Relaxed surfaces of BeSe (F-43m)

Miller indices refer to the conventional cell with roughly a = 5.2 Å. A slab's termination, or an adsorbate's site, needn't be the most stable one. Unless it was free, the lattice is the bulk crystal's, which may come from another functional.

A (110) slab (5 Be and 5 Se atoms), relaxed in r2SCAN:
10
Lattice="3.65 0 0 0 5.1619 0 0 0 21.2" pbc="T T F"
Se 1.825 1.278 6.836
Be 0 0.269 7.372
Be 1.825 2.487 8.712
Se 0 3.782 8.772
Se 1.825 1.227 10.6
Be 0 5.081 10.6
Se 0 3.782 12.428
Be 1.825 2.487 12.488
Be 0 0.269 13.828
Se 1.825 1.278 14.364

A (110) slab with CO added as an adsorbate (10 Be, 1 C, 1 O and 10 Se atoms), relaxed in r2SCAN with the first 12 atoms held:
22
Lattice="3.65 5.1619 0 -3.65 5.1619 0 0 0 21.2" pbc="T T F"
Se -1.825 6.44 5.586
Se 1.825 6.44 5.586
Be 0 0.269 6.122
Be 0 5.431 6.122
Se 0 3.782 7.522
Be -1.825 7.649 7.462
Be 1.825 7.649 7.462
Se 0 8.944 7.522
Be 0 5.081 9.35
Se -1.825 6.389 9.35
Se 1.825 6.389 9.35
Be 0 10.243 9.35
Se 0 3.786 11.162
Be -1.827 7.647 11.221
Be 1.827 7.647 11.221
Se 0 8.948 11.185
Be -0.001 0.28 12.585
Be -0.001 5.224 12.838
Se -1.836 6.461 13.11
Se 1.835 6.46 13.11
C -0.003 4.315 14.38
O -0.006 3.9 15.425

A (110) slab with CO added as an adsorbate (10 Be, 1 C, 1 O and 10 Se atoms), relaxed in r2SCAN with the first 12 atoms held:
22
Lattice="3.65 5.1619 0 -3.65 5.1619 0 0 0 21.2" pbc="T T F"
Se -1.825 6.44 5.586
Se 1.825 6.44 5.586
Be 0 0.269 6.122
Be 0 5.431 6.122
Se 0 3.782 7.522
Be -1.825 7.649 7.462
Be 1.825 7.649 7.462
Se 0 8.944 7.522
Be 0 5.081 9.35
Se -1.825 6.389 9.35
Se 1.825 6.389 9.35
Be 0 10.243 9.35
Se 0 3.783 11.179
Be -1.827 7.648 11.235
Be 1.827 7.648 11.235
Se 0 8.943 11.177
Be 0 0.269 12.575
Be 0 5.409 12.61
Se -1.826 6.439 13.109
Se 1.826 6.439 13.109
O 0.001 3.982 15.137
C 0.006 3.234 15.98

A (110) slab with CO added as an adsorbate (10 Be, 1 C, 1 O and 10 Se atoms), relaxed in r2SCAN with the first 12 atoms held:
22
Lattice="3.65 5.1619 0 -3.65 5.1619 0 0 0 21.2" pbc="T T F"
Se -1.825 6.44 5.586
Se 1.825 6.44 5.586
Be 0 0.269 6.122
Be 0 5.431 6.122
Se 0 3.782 7.522
Be -1.825 7.649 7.462
Be 1.825 7.649 7.462
Se 0 8.944 7.522
Be 0 5.081 9.35
Se -1.825 6.389 9.35
Se 1.825 6.389 9.35
Be 0 10.243 9.35
Se 0 3.792 11.173
Be -1.832 7.648 11.225
Be 1.831 7.648 11.225
Se 0 8.94 11.18
Be 0 0.271 12.572
Be 0 5.275 12.795
Se -1.829 6.441 13.097
Se 1.83 6.441 13.097
O 0 4.153 14.368
C -0.003 3.354 15.174

A (100) slab with Se2 beyond the crystal's formula (10 Be and 12 Se atoms), relaxed in r2SCAN:
22
Lattice="5.1697 0 0 0 5.1697 0 0 0 26.8242" pbc="T T F"
Se 3.453 0.868 6.955
Se 1.717 4.302 6.955
Be 0 0 8.252
Be 2.585 2.585 8.252
Se 1.229 1.356 9.548
Se 3.941 3.814 9.548
Be 2.585 0 10.783
Be 0 2.585 10.888
Se 3.865 1.28 12.123
Se 1.305 3.889 12.123
Be 0 0 13.412
Be 2.585 2.585 13.412
Se 1.305 1.28 14.701
Se 3.865 3.889 14.701
Be 0 2.585 15.936
Be 2.585 0 16.041
Se 3.941 1.356 17.276
Se 1.229 3.814 17.276
Be 0 0 18.572
Be 2.585 2.585 18.572
Se 1.717 0.868 19.87
Se 3.453 4.302 19.87

A (100) slab (12 Be and 12 Se atoms), relaxed in r2SCAN:
24
Lattice="5.1697 0 0 0 5.1697 0 0 0 29.409" pbc="T T F"
Be 0 0 8.074
Se 1.407 1.407 8.183
Se 3.762 3.762 8.183
Be 2.585 0 9.531
Be 0 2.585 9.531
Se 3.881 1.289 10.839
Se 1.289 3.881 10.839
Be 0 0 12.129
Be 2.585 2.585 12.124
Se 1.294 1.294 13.415
Se 3.876 3.876 13.415
Be 2.585 0 14.704
Be 0 2.585 14.704
Se 3.879 1.291 15.994
Se 1.291 3.879 15.994
Be 0 0 17.285
Be 2.585 2.585 17.28
Se 1.296 1.296 18.57
Se 3.873 3.873 18.57
Be 2.585 0 19.878
Be 0 2.585 19.878
Se 3.992 1.177 21.226
Se 1.177 3.992 21.226
Be 2.585 2.585 21.335

A (100) slab with Se4 beyond the crystal's formula (10 Be and 14 Se atoms), relaxed in r2SCAN:
24
Lattice="5.1697 0 0 0 5.1697 0 0 0 31.9938" pbc="T T F"
Se 2.477 2.585 8.255
Se 1.096 1.204 9.573
Se 3.858 3.965 9.573
Be 2.477 0 10.843
Be 5.062 2.585 10.843
Se 3.776 1.286 12.131
Se 1.178 3.884 12.131
Be 5.062 0 13.424
Be 2.477 2.585 13.414
Se 1.187 1.294 14.708
Se 3.768 3.875 14.708
Be 2.477 0 15.997
Be 5.062 2.585 15.997
Se 3.771 1.291 17.286
Se 1.183 3.879 17.286
Be 5.062 0 18.579
Be 2.477 2.585 18.57
Se 1.191 1.299 19.863
Se 3.763 3.871 19.863
Be 2.477 0 21.151
Be 5.062 2.585 21.151
Se 3.681 1.381 22.421
Se 1.273 3.789 22.421
Se 5.062 0 23.739

A (100) slab (12 Be and 12 Se atoms), relaxed in r2SCAN:
24
Lattice="5.1697 0 0 0 5.1697 0 0 0 29.409" pbc="T T F"
Se 1.292 3.877 6.826
Be 2.251 2.918 8.362
Be 0.333 4.836 8.362
Se 1.292 1.292 9.535
Se 3.877 3.877 9.535
Be 2.606 0.021 10.842
Be 5.149 2.564 10.842
Se 3.877 1.292 12.14
Se 1.292 3.877 12.115
Be 2.58 2.589 13.416
Be 0.005 5.165 13.416
Se 1.292 1.292 14.704
Se 3.877 3.877 14.704
Be 0.005 2.589 15.993
Be 2.58 5.165 15.993
Se 3.877 1.292 17.269
Se 1.292 3.877 17.294
Be 5.149 0.021 18.567
Be 2.606 2.564 18.567
Se 1.292 1.292 19.874
Se 3.877 3.877 19.874
Be 0.333 2.918 21.047
Be 2.251 4.836 21.047
Se 1.292 3.877 22.583
